Relaxed structures: P6/mmm AlB2(0001) on Cmcm Zr3AlN(010)

12 cells of AlB2(0001) on 3 of Zr3AlN(010), with [1-210] along [001]; the film is strained by +0.2% and −2.6% in the plane and +0.4% along its normal. The learned potential PET-MAD placed the film on the substrate, for up to three pairs of terminations. DFT then relaxed up to 6 Å on each side of the interface, with the rest of the substrate held and the rest of the film rigid, and the same atoms of each slab alone.

The interface (60 Al, 96 B, 12 N and 36 Zr atoms), relaxed in r2SCAN+rVV10:
204
Lattice="0 8.9826 0 -10.0835 0 0 0 0 38.4" pbc="T T F"
Al -8.403 6.731 7.454
Al -5.042 6.731 7.454
Al -1.681 6.731 7.454
Al -6.725 2.246 7.624
Al -3.364 2.246 7.624
Al -0.003 2.246 7.624
Zr -6.724 4.887 8.901
Zr -3.363 4.887 8.901
Zr -0.002 4.887 8.901
Zr -6.723 8.582 8.897
Zr -3.362 8.582 8.897
Zr -0.001 8.582 8.897
Zr -8.404 2.244 9.888
Zr -5.043 2.244 9.888
Zr -1.682 2.244 9.888
N -8.406 4.5 10.359
N -5.045 4.5 10.359
N -1.684 4.5 10.359
N -8.404 8.968 10.354
N -5.043 8.968 10.354
N -1.682 8.968 10.354
Zr -8.402 6.735 10.891
Zr -5.041 6.735 10.891
Zr -1.68 6.735 10.891
Zr -6.722 0.373 11.824
Zr -3.361 0.373 11.824
Zr 0.001 0.373 11.824
Zr -6.723 4.118 11.827
Zr -3.362 4.118 11.827
Zr -0.001 4.118 11.827
Al -6.721 6.738 13.149
Al -8.412 2.244 13.21
Al -5.032 2.244 13.211
Al -1.681 2.244 13.197
Al -3.353 6.738 13.174
Al -0.007 6.737 13.174
Zr -8.388 4.995 14.718
Zr -5.056 4.996 14.719
Zr -1.68 4.966 14.748
Zr -8.388 8.479 14.718
Zr -5.056 8.479 14.718
Zr -1.68 8.509 14.748
Zr -6.722 2.247 15.419
Zr -3.34 2.247 15.424
Zr -0.021 2.247 15.424
N -6.722 -0.001 16.158
N -6.722 4.494 16.159
N -3.347 4.508 16.158
N -0.013 4.508 16.157
N -3.347 8.967 16.157
N -0.013 8.967 16.156
Zr -3.341 6.738 17.015
Zr -0.019 6.738 17.014
Zr -6.721 6.737 17.236
Zr -8.438 0.597 17.471
Zr -5.006 0.599 17.471
Zr -8.438 3.895 17.471
Zr -5.006 3.895 17.471
Zr -1.679 0.658 17.59
Zr -1.679 3.834 17.591
B -2.53 5.262 19.427
B -0.824 5.262 19.426
B -8.406 6.737 19.36
B -5.032 6.737 19.362
B -2.53 8.213 19.427
B -0.824 8.213 19.426
B -10.07 0.738 19.518
B -3.368 0.737 19.517
B -7.574 2.246 19.498
B -5.863 2.246 19.499
B -2.527 2.246 19.458
B -0.827 2.246 19.456
B -10.07 3.754 19.518
B -3.368 3.754 19.518
B -7.563 5.232 19.483
B -5.875 5.232 19.484
B -10.076 6.737 19.477
B -3.362 6.738 19.478
B -7.563 8.242 19.483
B -5.875 8.242 19.483
B -8.396 0.76 19.713
B -5.042 0.76 19.713
B -8.396 3.732 19.713
B -5.042 3.732 19.713
Al -6.719 6.737 20.918
Al -1.677 6.737 20.942
Al -1.677 0.746 20.984
Al -1.677 3.745 20.984
Al -9.258 5.273 20.985
Al -4.179 5.273 20.985
Al -9.258 8.202 20.985
Al -4.179 8.202 20.985
Al -6.719 0.742 21.057
Al -9.271 2.246 21.058
Al -4.167 2.246 21.059
Al -6.719 3.749 21.057
B -8.402 0.747 22.732
B -5.035 0.747 22.732
B -3.353 0.748 22.718
B -0.001 0.748 22.718
B -7.565 2.245 22.732
B -5.873 2.245 22.732
B -2.522 2.245 22.709
B -0.831 2.245 22.709
B -8.402 3.743 22.732
B -5.035 3.743 22.732
B -3.353 3.742 22.718
B 0 3.742 22.718
B -7.56 5.236 22.708
B -5.878 5.236 22.708
B -2.524 5.243 22.689
B -0.83 5.243 22.688
B -10.079 6.737 22.675
B -8.387 6.737 22.668
B -5.05 6.737 22.669
B -3.358 6.737 22.675
B -7.56 8.238 22.708
B -5.878 8.237 22.708
B -2.524 8.231 22.689
B -0.83 8.23 22.688
Al -6.719 0.748 24.307
Al -1.677 0.748 24.307
Al -9.24 2.245 24.307
Al -4.198 2.245 24.307
Al -6.719 3.743 24.307
Al -1.677 3.743 24.307
Al -9.24 5.24 24.307
Al -4.198 5.24 24.307
Al -6.719 6.737 24.307
Al -1.677 6.737 24.307
Al -9.24 8.234 24.307
Al -4.198 8.234 24.307
B -8.396 0.749 25.945
B -5.043 0.749 25.946
B -3.355 0.749 25.945
B -0.001 0.749 25.946
B -7.564 2.247 25.946
B -5.876 2.246 25.945
B -2.522 2.247 25.946
B -0.834 2.246 25.945
B -8.396 3.743 25.945
B -5.043 3.744 25.946
B -3.355 3.743 25.945
B -0.001 3.744 25.946
B -7.564 5.241 25.946
B -5.876 5.24 25.945
B -2.522 5.241 25.946
B -0.834 5.24 25.945
B -8.396 6.738 25.945
B -5.043 6.738 25.946
B -3.355 6.738 25.945
B -0.001 6.738 25.946
B -7.564 8.235 25.946
B -5.876 8.235 25.945
B -2.522 8.235 25.946
B -0.834 8.235 25.945
Al -6.721 0.751 27.572
Al -1.68 0.751 27.572
Al -9.242 2.248 27.572
Al -4.201 2.248 27.572
Al -6.721 3.745 27.572
Al -1.68 3.745 27.572
Al -9.242 5.242 27.572
Al -4.201 5.242 27.572
Al -6.721 6.739 27.572
Al -1.68 6.739 27.572
Al -9.242 8.236 27.572
Al -4.201 8.236 27.572
B -10.082 0.748 29.162
B -8.393 0.749 29.162
B -5.04 0.748 29.162
B -3.352 0.749 29.162
B -7.561 2.245 29.162
B -5.872 2.246 29.162
B -2.519 2.245 29.162
B -0.831 2.246 29.162
B -10.082 3.743 29.162
B -8.393 3.743 29.162
B -5.04 3.743 29.162
B -3.352 3.743 29.162
B -7.561 5.24 29.162
B -5.872 5.24 29.162
B -2.519 5.24 29.162
B -0.831 5.24 29.162
B -10.082 6.737 29.162
B -8.393 6.737 29.162
B -5.04 6.737 29.162
B -3.352 6.737 29.162
B -7.561 8.234 29.162
B -5.872 8.234 29.162
B -2.519 8.234 29.162
B -0.831 8.234 29.162
Al -6.716 0.752 30.957
Al -1.674 0.752 30.957
Al -9.237 2.249 30.957
Al -4.195 2.249 30.957
Al -6.716 3.746 30.957
Al -1.674 3.746 30.957
Al -9.237 5.243 30.957
Al -4.195 5.243 30.957
Al -6.716 6.74 30.957
Al -1.674 6.74 30.957
Al -9.237 8.238 30.957
Al -4.195 8.238 30.957

The strained slab of P6/mmm AlB2(0001) alone (48 Al and 96 B atoms), relaxed in r2SCAN+rVV10:
144
Lattice="0 8.9826 0 -10.0835 0 0 0 0 25.6" pbc="T T F"
B -8.381 0.74 7.084
B -5.068 0.74 7.084
B -3.339 0.74 7.084
B -0.026 0.74 7.084
B -7.589 2.237 7.084
B -5.86 2.237 7.083
B -2.547 2.237 7.084
B -0.819 2.237 7.084
B -8.381 3.734 7.084
B -5.067 3.734 7.084
B -3.339 3.734 7.084
B -0.026 3.734 7.084
B -7.588 5.231 7.084
B -5.86 5.231 7.084
B -2.547 5.232 7.084
B -0.818 5.231 7.084
B -8.381 6.728 7.084
B -5.068 6.728 7.084
B -3.339 6.729 7.084
B -0.026 6.729 7.084
B -7.588 8.225 7.084
B -5.86 8.225 7.084
B -2.546 8.225 7.084
B -0.818 8.225 7.083
Al -6.724 0.74 8.558
Al -1.683 0.74 8.558
Al -9.245 2.237 8.558
Al -4.204 2.237 8.558
Al -6.724 3.735 8.558
Al -1.683 3.735 8.558
Al -9.245 5.232 8.558
Al -4.203 5.232 8.558
Al -6.724 6.729 8.558
Al -1.683 6.729 8.558
Al -9.245 8.226 8.558
Al -4.204 8.226 8.558
B -8.401 0.744 10.309
B -5.044 0.744 10.309
B -3.36 0.744 10.309
B -0.002 0.744 10.309
B -7.565 2.241 10.309
B -5.88 2.241 10.309
B -2.523 2.241 10.309
B -0.839 2.241 10.309
B -8.401 3.739 10.309
B -5.044 3.739 10.309
B -3.36 3.739 10.309
B -0.003 3.739 10.309
B -7.565 5.236 10.309
B -5.88 5.236 10.309
B -2.523 5.236 10.309
B -0.839 5.236 10.309
B -8.401 6.733 10.309
B -5.044 6.733 10.309
B -3.36 6.733 10.309
B -0.002 6.733 10.309
B -7.565 8.23 10.309
B -5.88 8.23 10.309
B -2.523 8.23 10.309
B -0.839 8.23 10.309
Al -6.724 0.746 11.902
Al -1.682 0.746 11.902
Al -9.244 2.243 11.902
Al -4.203 2.243 11.902
Al -6.724 3.74 11.902
Al -1.682 3.74 11.902
Al -9.244 5.238 11.902
Al -4.203 5.238 11.902
Al -6.724 6.735 11.902
Al -1.682 6.735 11.902
Al -9.244 8.232 11.902
Al -4.203 8.232 11.902
B -8.401 0.747 13.54
B -5.047 0.747 13.541
B -3.359 0.747 13.54
B -0.006 0.747 13.541
B -7.568 2.244 13.541
B -5.88 2.244 13.54
B -2.526 2.244 13.541
B -0.838 2.244 13.54
B -8.401 3.741 13.54
B -5.047 3.742 13.541
B -3.359 3.741 13.54
B -0.006 3.742 13.541
B -7.568 5.239 13.541
B -5.88 5.239 13.54
B -2.526 5.239 13.541
B -0.838 5.239 13.54
B -8.401 6.736 13.54
B -5.047 6.736 13.541
B -3.359 6.736 13.54
B -0.006 6.736 13.541
B -7.568 8.233 13.541
B -5.88 8.233 13.54
B -2.526 8.233 13.541
B -0.838 8.233 13.54
Al -6.726 0.749 15.166
Al -1.684 0.749 15.166
Al -9.247 2.246 15.166
Al -4.205 2.246 15.166
Al -6.726 3.743 15.166
Al -1.684 3.743 15.166
Al -9.247 5.24 15.166
Al -4.205 5.24 15.166
Al -6.726 6.737 15.166
Al -1.684 6.737 15.166
Al -9.247 8.234 15.166
Al -4.205 8.234 15.166
B -8.398 0.747 16.757
B -5.044 0.746 16.756
B -3.356 0.747 16.757
B -0.003 0.746 16.756
B -7.565 2.244 16.756
B -5.877 2.244 16.757
B -2.523 2.244 16.756
B -0.835 2.244 16.757
B -8.398 3.741 16.757
B -5.044 3.741 16.756
B -3.356 3.741 16.757
B -0.003 3.741 16.756
B -7.565 5.238 16.756
B -5.877 5.238 16.757
B -2.523 5.238 16.756
B -0.835 5.238 16.757
B -8.398 6.735 16.757
B -5.044 6.735 16.756
B -3.356 6.735 16.757
B -0.003 6.735 16.756
B -7.565 8.232 16.756
B -5.877 8.232 16.757
B -2.523 8.232 16.756
B -0.835 8.232 16.757
Al -6.72 0.75 18.552
Al -1.679 0.75 18.552
Al -9.241 2.247 18.552
Al -4.199 2.247 18.552
Al -6.72 3.744 18.552
Al -1.679 3.744 18.552
Al -9.241 5.241 18.552
Al -4.199 5.241 18.552
Al -6.72 6.738 18.552
Al -1.679 6.738 18.552
Al -9.241 8.236 18.552
Al -4.199 8.236 18.552

The interface (60 Al, 96 B, 12 N and 36 Zr atoms), relaxed in r2SCAN+rVV10:
204
Lattice="0 8.9826 0 -10.0835 0 0 0 0 38.4" pbc="T T F"
Al -8.403 6.731 7.31
Al -5.042 6.731 7.31
Al -1.681 6.731 7.31
Al -6.725 2.246 7.481
Al -3.364 2.246 7.481
Al -0.003 2.246 7.481
Zr -6.724 4.887 8.757
Zr -3.363 4.887 8.757
Zr -0.002 4.887 8.757
Zr -6.723 8.582 8.754
Zr -3.362 8.582 8.754
Zr -0.001 8.582 8.754
Zr -8.404 2.244 9.745
Zr -5.043 2.244 9.745
Zr -1.682 2.244 9.745
N -8.406 4.5 10.215
N -5.045 4.5 10.215
N -1.684 4.5 10.215
N -8.404 8.968 10.211
N -5.043 8.968 10.211
N -1.682 8.968 10.211
Zr -8.402 6.735 10.747
Zr -5.041 6.735 10.747
Zr -1.68 6.735 10.747
Zr -6.722 0.373 11.681
Zr -3.361 0.373 11.681
Zr 0.001 0.373 11.681
Zr -6.723 4.118 11.684
Zr -3.362 4.118 11.684
Zr -0.001 4.118 11.684
Al -8.442 2.245 13.096
Al -5.039 2.245 13.084
Al -1.656 2.244 13.114
Al -6.731 6.738 13.061
Al -3.332 6.738 13.052
Al -0.037 6.738 13.062
Zr -8.432 4.886 14.508
Zr -5.024 4.905 14.503
Zr -8.433 8.591 14.507
Zr -5.024 8.572 14.502
Zr -1.698 4.888 14.566
Zr -1.699 8.586 14.567
Zr -6.753 2.249 15.344
Zr -3.356 2.248 15.367
Zr -0.004 2.247 15.459
N -6.718 4.512 15.9
N -6.72 8.967 15.897
N -3.37 0.004 15.981
N -3.37 4.49 15.982
N -0.034 4.505 15.995
N -0.035 8.971 15.995
Zr -6.655 6.741 16.488
Zr -0.043 6.739 16.584
Zr -3.424 6.737 16.661
Zr -5.111 0.556 17.348
Zr -8.341 0.365 17.386
Zr -5.107 3.942 17.354
Zr -8.34 4.135 17.388
Zr -1.745 0.539 17.509
Zr -1.741 3.951 17.505
Al -8.322 6.739 18.716
Al -1.699 6.744 18.936
Al -9.533 2.248 19
Al -6.863 2.249 19.009
Al -4.19 2.239 19.407
Al -3.708 5.12 19.493
Al -3.741 8.327 19.477
Al -10.043 4.857 19.557
Al -10.034 8.624 19.559
Al -6.579 4.967 19.773
Al -6.581 8.521 19.763
Al -1.701 2.251 20.07
B -8.338 5.228 21.429
B -7.499 6.737 21.381
B -5.823 6.736 21.438
B -2.458 6.737 21.428
B -0.785 6.738 21.399
B -8.337 8.246 21.422
B -4.984 8.239 21.444
B -0.789 0.744 21.542
B -7.49 0.757 21.49
B -5.816 0.761 21.545
B -10.011 2.247 21.464
B -8.331 2.247 21.451
B -3.305 2.245 21.543
B -7.49 3.735 21.491
B -5.817 3.73 21.548
B -0.789 3.75 21.545
B -4.982 5.234 21.451
B -2.459 0.739 21.561
B -4.983 2.247 21.551
B -2.46 3.754 21.564
B -10.021 5.242 21.593
B -3.293 5.238 21.576
B -10.021 8.234 21.594
B -3.293 8.237 21.566
Al -4.149 0.74 23.035
Al -9.155 0.755 23.003
Al -6.671 2.246 23.014
Al -9.156 3.738 23.003
Al -4.149 3.753 23.038
Al -6.666 5.252 23.027
Al -1.615 5.265 23.023
Al -9.165 6.739 22.978
Al -4.142 6.739 22.992
Al -6.666 8.224 23.025
Al -1.615 8.212 23.022
Al -1.603 2.247 23.095
B -7.492 0.75 24.689
B -5.804 0.75 24.687
B -2.45 0.75 24.689
B -0.762 0.75 24.687
B -10.013 2.247 24.689
B -8.325 2.247 24.687
B -4.971 2.247 24.689
B -3.283 2.247 24.687
B -7.492 3.744 24.689
B -5.804 3.744 24.687
B -2.45 3.744 24.689
B -0.762 3.744 24.687
B -10.013 5.242 24.689
B -8.325 5.241 24.687
B -4.971 5.242 24.689
B -3.283 5.241 24.687
B -7.492 6.739 24.689
B -5.804 6.739 24.687
B -2.45 6.739 24.689
B -0.762 6.739 24.687
B -10.013 8.236 24.689
B -8.325 8.236 24.687
B -4.971 8.236 24.689
B -3.283 8.236 24.687
Al -9.168 0.749 26.326
Al -4.127 0.749 26.326
Al -6.647 2.246 26.326
Al -1.606 2.246 26.326
Al -9.168 3.743 26.326
Al -4.127 3.743 26.326
Al -6.647 5.24 26.326
Al -1.606 5.24 26.326
Al -9.168 6.738 26.326
Al -4.127 6.738 26.326
Al -6.647 8.235 26.326
Al -1.606 8.235 26.326
B -7.486 0.749 27.926
B -5.796 0.749 27.926
B -2.444 0.749 27.926
B -0.755 0.749 27.926
B -10.007 2.246 27.926
B -8.317 2.246 27.926
B -4.965 2.246 27.926
B -3.275 2.246 27.926
B -7.486 3.744 27.926
B -5.796 3.743 27.926
B -2.444 3.744 27.926
B -0.755 3.743 27.926
B -10.007 5.241 27.926
B -8.317 5.24 27.926
B -4.965 5.241 27.926
B -3.275 5.24 27.926
B -7.486 6.738 27.926
B -5.796 6.737 27.926
B -2.444 6.738 27.926
B -0.755 6.737 27.926
B -10.007 8.235 27.926
B -8.317 8.234 27.926
B -4.965 8.235 27.926
B -3.275 8.234 27.926
Al -9.162 0.752 29.667
Al -4.121 0.752 29.667
Al -6.642 2.249 29.667
Al -1.6 2.249 29.667
Al -9.162 3.746 29.667
Al -4.121 3.746 29.667
Al -6.642 5.243 29.667
Al -1.6 5.243 29.667
Al -9.162 6.74 29.667
Al -4.121 6.74 29.667
Al -6.642 8.237 29.667
Al -1.6 8.237 29.667
B -7.48 0.754 31.178
B -5.796 0.754 31.18
B -2.438 0.754 31.178
B -0.754 0.754 31.18
B -10.001 2.251 31.178
B -8.316 2.251 31.18
B -4.959 2.251 31.178
B -3.275 2.251 31.18
B -7.48 3.748 31.178
B -5.796 3.748 31.18
B -2.438 3.748 31.178
B -0.754 3.748 31.18
B -10.001 5.245 31.178
B -8.316 5.245 31.18
B -4.959 5.245 31.178
B -3.275 5.245 31.18
B -7.48 6.742 31.178
B -5.796 6.742 31.18
B -2.438 6.742 31.178
B -0.754 6.742 31.18
B -10.001 8.239 31.178
B -8.316 8.239 31.18
B -4.959 8.239 31.178
B -3.275 8.239 31.18

The strained slab of P6/mmm AlB2(0001) alone (48 Al and 96 B atoms), relaxed in r2SCAN+rVV10:
144
Lattice="0 8.9826 0 -10.0835 0 0 0 0 25.6" pbc="T T F"
Al -9.28 2.032 6.847
Al -4.252 2.265 6.883
Al -8.064 5.848 6.933
Al -4.192 8.559 6.904
Al -0.28 4.606 6.974
Al -2.99 4.681 7.004
Al -5.644 4.819 7.023
Al -1.932 7.187 7.039
Al -9.636 8.336 6.974
Al -1.708 2.241 7.524
Al -6.781 2.294 7.495
Al -6.786 8.2 7.46
B -8.42 2.257 9.042
B -5.056 8.237 9.046
B -3.36 8.236 9.032
B -7.571 0.741 9.098
B -5.897 0.759 9.109
B -2.53 0.755 9.081
B -0.853 0.75 9.088
B -5.055 2.244 9.082
B -3.383 2.247 9.103
B -0.01 2.248 9.085
B -7.576 3.758 9.114
B -5.901 3.76 9.108
B -2.542 3.759 9.118
B -0.849 3.761 9.113
B -8.411 5.241 9.105
B -5.059 5.248 9.12
B -3.369 5.24 9.139
B -0.022 5.245 9.123
B -7.575 6.732 9.096
B -5.896 6.734 9.097
B -2.527 6.727 9.141
B -0.858 6.737 9.097
B -8.427 8.248 9.092
B -0.02 8.247 9.135
Al -9.261 0.751 10.612
Al -4.2 0.753 10.602
Al -6.736 2.251 10.648
Al -9.252 3.75 10.605
Al -4.218 3.751 10.618
Al -6.735 5.242 10.62
Al -1.692 5.243 10.63
Al -9.251 6.737 10.595
Al -4.216 6.761 10.585
Al -6.728 8.241 10.645
Al -1.7 8.243 10.604
Al -1.691 2.232 10.653
B -7.574 0.744 12.281
B -5.886 0.744 12.28
B -2.532 0.744 12.281
B -0.844 0.744 12.28
B -8.407 2.241 12.28
B -5.053 2.241 12.281
B -3.365 2.241 12.28
B -0.012 2.241 12.281
B -7.574 3.739 12.281
B -5.886 3.738 12.28
B -2.532 3.739 12.281
B -0.844 3.738 12.28
B -8.407 5.236 12.28
B -5.053 5.236 12.281
B -3.365 5.236 12.28
B -0.012 5.236 12.281
B -7.574 6.733 12.281
B -5.886 6.733 12.28
B -2.532 6.733 12.281
B -0.844 6.733 12.28
B -8.407 8.23 12.28
B -5.053 8.23 12.281
B -3.365 8.23 12.28
B -0.012 8.23 12.281
Al -9.25 0.743 13.918
Al -4.209 0.743 13.918
Al -6.729 2.24 13.918
Al -1.688 2.24 13.918
Al -9.25 3.737 13.918
Al -4.209 3.737 13.918
Al -6.729 5.234 13.918
Al -1.688 5.234 13.918
Al -9.25 6.732 13.918
Al -4.209 6.732 13.918
Al -6.729 8.229 13.918
Al -1.688 8.229 13.918
B -7.568 0.743 15.519
B -5.878 0.743 15.518
B -2.527 0.743 15.519
B -0.837 0.743 15.518
B -8.399 2.24 15.518
B -5.048 2.24 15.519
B -3.358 2.24 15.518
B -0.006 2.24 15.519
B -7.568 3.738 15.519
B -5.878 3.737 15.518
B -2.527 3.738 15.519
B -0.837 3.737 15.518
B -8.399 5.234 15.518
B -5.048 5.235 15.519
B -3.358 5.234 15.518
B -0.006 5.235 15.519
B -7.568 6.732 15.519
B -5.878 6.731 15.518
B -2.527 6.732 15.519
B -0.837 6.731 15.518
B -8.399 8.228 15.518
B -5.048 8.229 15.519
B -3.358 8.228 15.518
B -0.006 8.229 15.519
Al -9.245 0.746 17.259
Al -4.203 0.746 17.259
Al -6.724 2.243 17.259
Al -1.682 2.243 17.259
Al -9.245 3.74 17.259
Al -4.203 3.74 17.259
Al -6.724 5.237 17.259
Al -1.682 5.237 17.259
Al -9.245 6.734 17.259
Al -4.203 6.734 17.259
Al -6.724 8.232 17.259
Al -1.682 8.232 17.259
B -7.562 0.748 18.771
B -5.878 0.748 18.773
B -2.521 0.748 18.771
B -0.836 0.748 18.773
B -8.399 2.245 18.773
B -5.041 2.245 18.771
B -3.357 2.245 18.773
B 0 2.245 18.771
B -7.562 3.742 18.771
B -5.878 3.742 18.773
B -2.521 3.742 18.771
B -0.836 3.742 18.773
B -8.399 5.239 18.773
B -5.041 5.239 18.771
B -3.357 5.239 18.773
B 0 5.239 18.771
B -7.562 6.736 18.771
B -5.878 6.736 18.773
B -2.521 6.736 18.771
B -0.836 6.736 18.773
B -8.399 8.233 18.773
B -5.041 8.233 18.771
B -3.357 8.233 18.773
B 0 8.233 18.771

The interface (60 Al, 96 B, 12 N and 36 Zr atoms), relaxed in r2SCAN+rVV10:
204
Lattice="0 8.9826 0 -10.0835 0 0 0 0 38.4" pbc="T T F"
Al -8.403 6.735 7.253
Al -5.042 6.735 7.253
Al -1.68 6.735 7.253
Zr -6.725 4.944 8.819
Zr -3.364 4.944 8.819
Zr -0.003 4.944 8.819
Zr -6.724 8.534 8.815
Zr -3.363 8.534 8.815
Zr -0.001 8.534 8.815
Zr -8.406 2.246 9.793
Zr -5.045 2.246 9.793
Zr -1.683 2.246 9.793
N -8.406 4.509 10.245
N -5.045 4.509 10.245
N -1.684 4.509 10.245
N -8.406 8.962 10.245
N -5.045 8.962 10.245
N -1.684 8.962 10.245
Zr -8.402 6.735 10.812
Zr -5.04 6.735 10.812
Zr -1.679 6.735 10.812
Zr -6.723 0.385 11.706
Zr -3.361 0.385 11.706
Zr 0 0.385 11.706
Zr -6.723 4.105 11.708
Zr -3.361 4.105 11.708
Zr 0 4.105 11.708
Al -6.722 6.737 13.098
Al -3.361 6.737 13.098
Al 0 6.737 13.098
Al -8.403 2.246 13.166
Al -5.042 2.246 13.166
Al -1.681 2.246 13.166
Zr -5.085 4.847 14.536
Zr -1.671 4.853 14.521
Zr -5.085 8.627 14.536
Zr -1.671 8.622 14.521
Zr -8.383 4.883 14.615
Zr -8.383 8.591 14.615
Zr -0.046 2.246 15.41
Zr -6.702 2.246 15.531
Zr -3.311 2.246 15.475
N -3.339 4.551 15.936
N -3.339 8.922 15.936
N -10.082 4.563 15.974
N -10.082 8.911 15.974
N -6.756 4.537 16.094
N -6.755 8.937 16.094
Zr -3.458 6.737 16.27
Zr -9.89 6.737 16.558
Zr -6.815 6.737 16.721
Zr -4.982 4.501 17.518
Zr -4.982 8.972 17.518
Zr -8.585 0.63 17.585
Zr -8.585 3.862 17.585
Zr -1.667 4.756 17.581
Zr -1.667 8.718 17.581
Al -0.86 2.246 18.036
Al -3.397 2.245 18.152
Al -6.269 2.245 18.346
B -0.528 6.737 19.331
B -9.736 5.245 19.393
B -2.22 6.737 19.436
B -9.736 8.229 19.393
B -8.028 5.25 19.515
B -7.191 6.737 19.486
B -5.512 6.737 19.47
B -8.028 8.223 19.515
B -0.462 0.75 19.594
B -0.462 3.741 19.594
B -3.041 5.214 19.61
B -3.041 8.26 19.61
B -7.183 0.726 19.703
B -2.184 0.784 19.742
B -9.658 2.246 19.695
B -8.009 2.245 19.665
B -2.185 3.708 19.742
B -7.183 3.765 19.703
B -4.705 5.233 19.786
B -4.705 8.241 19.786
B -5.497 0.747 19.855
B -4.659 2.246 19.938
B -5.497 3.744 19.855
B -2.992 2.245 20.112
Al -8.921 6.737 20.958
Al -6.409 5.31 21.145
Al -1.298 5.304 21.062
Al -3.823 6.737 21.115
Al -6.409 8.163 21.145
Al -1.297 8.17 21.062
Al -8.89 0.697 21.172
Al -8.89 3.794 21.172
Al -3.825 0.647 21.318
Al -6.403 2.246 21.316
Al -1.241 2.245 21.291
Al -3.825 3.844 21.318
B -9.724 5.242 22.799
B -8.036 5.244 22.82
B -7.207 6.737 22.806
B -2.16 6.737 22.806
B -0.466 6.737 22.782
B -9.725 8.232 22.799
B -8.036 8.23 22.82
B -7.199 0.741 22.884
B -5.515 0.744 22.913
B -2.151 0.748 22.919
B -0.464 0.747 22.87
B -9.706 2.246 22.857
B -8.034 2.246 22.882
B -4.678 2.246 22.947
B -2.991 2.246 22.911
B -5.515 3.748 22.913
B -2.151 3.744 22.919
B -0.464 3.744 22.87
B -7.199 3.751 22.884
B -4.679 5.245 22.899
B -2.988 5.242 22.888
B -5.512 6.737 22.855
B -4.679 8.229 22.899
B -2.988 8.232 22.888
Al -8.874 0.749 24.473
Al -3.832 0.749 24.473
Al -6.353 2.246 24.473
Al -1.311 2.246 24.473
Al -8.874 3.743 24.473
Al -3.832 3.743 24.473
Al -6.353 5.24 24.473
Al -1.311 5.24 24.473
Al -8.874 6.737 24.473
Al -3.832 6.737 24.473
Al -6.353 8.235 24.473
Al -1.311 8.235 24.473
B -5.51 0.75 26.111
B -0.468 0.75 26.111
B -7.198 0.75 26.113
B -2.156 0.75 26.113
B -9.718 2.247 26.113
B -8.03 2.247 26.111
B -4.677 2.247 26.113
B -2.989 2.247 26.111
B -7.198 3.744 26.113
B -5.51 3.744 26.111
B -2.156 3.744 26.113
B -0.468 3.744 26.111
B -9.718 5.241 26.113
B -8.03 5.241 26.111
B -4.677 5.241 26.113
B -2.989 5.241 26.111
B -7.198 6.739 26.113
B -5.51 6.738 26.111
B -2.156 6.739 26.113
B -0.468 6.738 26.111
B -9.718 8.236 26.113
B -8.03 8.235 26.111
B -4.677 8.236 26.113
B -2.989 8.235 26.111
Al -8.876 0.751 27.738
Al -3.834 0.751 27.738
Al -6.355 2.248 27.738
Al -1.314 2.248 27.738
Al -8.876 3.746 27.738
Al -3.834 3.746 27.738
Al -6.355 5.243 27.738
Al -1.314 5.243 27.738
Al -8.876 6.74 27.738
Al -3.834 6.74 27.738
Al -6.355 8.237 27.738
Al -1.314 8.237 27.738
B -7.195 0.749 29.328
B -5.506 0.75 29.328
B -2.153 0.749 29.328
B -0.465 0.75 29.328
B -9.715 2.246 29.328
B -8.027 2.247 29.328
B -4.674 2.246 29.328
B -2.986 2.247 29.328
B -7.195 3.743 29.328
B -5.506 3.744 29.328
B -2.153 3.743 29.328
B -0.465 3.744 29.328
B -9.715 5.24 29.328
B -8.027 5.241 29.328
B -4.674 5.24 29.328
B -2.986 5.241 29.328
B -7.195 6.738 29.328
B -5.506 6.738 29.328
B -2.153 6.738 29.328
B -0.465 6.738 29.328
B -9.715 8.235 29.328
B -8.027 8.235 29.328
B -4.674 8.235 29.328
B -2.986 8.235 29.328
Al -8.871 0.753 31.123
Al -3.829 0.753 31.123
Al -6.35 2.25 31.123
Al -1.308 2.25 31.123
Al -8.871 3.747 31.123
Al -3.829 3.747 31.123
Al -6.35 5.244 31.123
Al -1.308 5.244 31.123
Al -8.871 6.741 31.123
Al -3.829 6.741 31.123
Al -6.35 8.238 31.123
Al -1.308 8.238 31.123
